Relaxed point defects in NaInO2 (R-3m)

Each is one defect in a periodic cell, named by the atoms that it adds and removes. Nearby atoms may have rearranged, and its site needn't be the most stable one. Unless it was free, the lattice is the bulk crystal's, which may come from another functional.

One interstitial H atom (HIn15Na15O30, charge +1), loosely relaxed in r2SCAN:
61
Lattice="4.8612 -8.4199 0 -3.2408 -7.4844 5.4375 -8.1021 -0.9355 -5.4375" pbc="T T T"
O -6.473 -5.607 -3.89
O -3.231 -5.59 -3.912
O -4.838 -2.81 -3.913
O -4.816 -8.444 -3.829
O -1.662 -8.445 -3.828
O -8.101 -2.76 -3.831
In -4.925 -10.329 -2.743
In -1.56 -10.326 -2.741
In -6.483 -7.478 -2.716
In 0.003 -7.484 -2.704
In -3.238 -7.415 -2.742
In -8.103 -4.685 -2.722
In -4.856 -4.673 -2.729
O -4.865 -12.158 -1.553
O -6.477 -9.361 -1.552
O -4.853 -6.55 -1.551
O -6.482 -3.736 -1.552
O -3.235 -3.739 -1.566
O -0.007 -9.365 -1.547
O -8.103 -6.548 -1.54
O -1.63 -6.548 -1.547
O -3.243 -9.357 -1.419
H -3.233 -9.364 -0.463
Na -4.877 -14.057 -0.008
Na -3.246 -11.457 0.036
Na -6.485 -11.227 -0.008
Na 0.006 -11.232 -0.004
Na -8.129 -8.424 -0.01
Na 1.65 -8.423 -0.013
Na -5.054 -8.31 0.036
Na -1.423 -8.302 0.035
Na -6.478 -5.613 0.001
Na -3.236 -5.601 -0.004
Na 0.019 -5.583 -0.007
Na -1.619 -2.809 -0.013
Na -0.001 -0.006 -0.002
O -0.005 -13.106 1.539
O -4.837 -10.277 1.497
O -1.635 -10.285 1.497
O 1.6 -10.302 1.522
O -3.237 -7.492 1.502
O -1.613 -4.671 1.542
O -3.245 -13.125 1.556
O -6.507 -7.478 1.555
O 0.03 -7.473 1.553
In -1.617 -12.164 2.713
In 1.611 -12.175 2.709
In -4.852 -12.146 2.711
In -6.464 -9.357 2.711
In -0.013 -9.361 2.709
In -3.235 -9.349 2.692
In -4.859 -6.549 2.715
In -1.621 -6.546 2.711
O -1.618 -14.034 3.897
O 1.62 -14.041 3.884
O -3.237 -11.217 3.874
O -0.004 -11.224 3.873
O -4.855 -8.422 3.876
O -1.622 -8.418 3.875
Na -0.002 -13.089 5.426
Na -1.615 -10.291 5.423

One interstitial H atom (HIn15Na15O30, charge -1), loosely relaxed in r2SCAN:
61
Lattice="4.8612 -8.4199 0 -3.2408 -7.4844 5.4375 -8.1021 -0.9355 -5.4375" pbc="T T T"
O -4.838 -8.41 -3.924
O -1.62 -8.418 -3.882
O -6.503 -5.645 -3.881
O -3.237 -5.615 -3.882
O -5.096 -2.944 -3.853
O -8.141 -2.812 -3.896
In -4.861 -10.293 -2.752
In -6.487 -7.489 -2.755
In -1.645 -10.304 -2.691
In -3.237 -7.481 -2.732
In 0.007 -7.464 -2.678
In -8.104 -4.679 -2.718
In -4.882 -4.694 -2.686
In -1.599 -4.684 -2.682
O -6.481 -9.353 -1.673
O 0.022 -9.374 -1.591
O -8.114 -6.56 -1.553
O -3.244 -3.715 -1.592
O -4.868 -12.163 -1.548
O -3.25 -9.352 -1.546
O -4.864 -6.561 -1.545
O -1.634 -6.556 -1.515
O -6.531 -3.77 -1.48
Na -8.099 -14.017 0.007
Na -4.845 -14.029 0.015
Na -6.478 -11.271 -0.006
Na -3.221 -11.25 0.013
Na 0.032 -11.212 -0.032
Na -8.138 -8.401 -0.006
Na -4.828 -8.4 -0.004
Na -1.622 -8.432 0.004
Na 1.626 -8.446 -0.043
Na -6.491 -5.588 0.013
Na -3.247 -5.607 0.007
Na 0.005 -5.615 0.012
Na -1.644 -2.796 -0.039
Na 1.598 -2.831 0.003
Na 0.002 -0.006 -0.001
H -6.488 -9.366 0.712
O -1.576 -10.297 1.545
O 1.633 -10.302 1.507
O -0.02 -7.485 1.512
O -1.618 -4.676 1.54
O -3.238 -13.1 1.576
O 0.029 -13.059 1.552
O -4.633 -10.411 1.583
O -3.233 -7.477 1.552
O -6.469 -7.23 1.589
In -6.479 -9.354 2.511
In -1.616 -12.164 2.734
In 1.628 -12.151 2.711
In -3.214 -9.367 2.749
In 0.006 -9.364 2.687
In -1.621 -6.549 2.705
In -4.853 -6.518 2.754
O -4.882 -8.434 3.845
O 1.636 -14.026 3.904
O 0.018 -11.218 3.894
O -1.612 -8.416 3.892
O -1.607 -13.99 3.967
O -3.201 -11.243 3.964

One interstitial H atom (HIn15Na15O30, atomic moments summing to 0.7 μB), relaxed in r2SCAN:
61
Lattice="4.8612 -8.4199 0 -3.2408 -7.4844 5.4375 -8.1021 -0.9355 -5.4375" pbc="T T T"
Na -6.478 -3.746 -5.429
O -4.858 -8.421 -3.888
O -1.622 -8.417 -3.883
O -6.481 -5.618 -3.884
O -3.237 -5.619 -3.882
O -8.104 -2.806 -3.887
O -4.913 -2.839 -3.868
In -4.855 -10.296 -2.72
In -1.625 -10.293 -2.701
In -6.483 -7.48 -2.721
In -3.237 -7.484 -2.721
In 0 -7.48 -2.698
In -8.102 -4.678 -2.717
In -4.864 -4.683 -2.7
In -1.613 -4.683 -2.697
O -6.482 -9.357 -1.579
O 0.01 -9.363 -1.555
O -3.24 -3.731 -1.556
O -4.864 -12.168 -1.547
O -3.241 -9.354 -1.541
O -4.859 -6.552 -1.542
O -1.625 -6.553 -1.53
O -8.109 -6.549 -1.548
O -6.494 -3.75 -1.527
Na -4.856 -14.032 0.006
Na -6.48 -11.353 -0.015
Na -3.241 -11.232 0.011
Na 0.008 -11.222 -0.005
Na -8.207 -8.359 -0.016
Na -4.755 -8.358 -0.016
Na -1.607 -8.424 0.005
Na 1.621 -8.431 -0.002
Na 4.85 -8.424 0.006
Na -6.483 -5.614 0.009
Na -3.234 -5.601 0.003
Na 0.006 -5.61 0.006
Na 3.231 -5.623 0.007
Na -1.623 -2.8 -0.006
H -6.479 -9.359 0.387
O 0.007 -13.094 1.548
O 1.625 -10.291 1.547
O 0.001 -7.486 1.547
O -1.617 -4.676 1.542
O -3.239 -13.1 1.56
O -4.802 -10.322 1.57
O -1.612 -10.292 1.551
O -3.233 -7.479 1.551
O -6.479 -7.42 1.569
In -1.617 -12.164 2.725
In 1.623 -12.165 2.711
In -6.478 -9.354 2.658
In -3.231 -9.356 2.735
In -0.003 -9.361 2.717
In -4.857 -6.542 2.735
In -1.622 -6.547 2.712
O -1.618 -14.024 3.914
O 1.625 -14.032 3.899
O -3.228 -11.231 3.913
O 0.005 -11.232 3.892
O -4.868 -8.424 3.882
O -1.621 -8.416 3.895
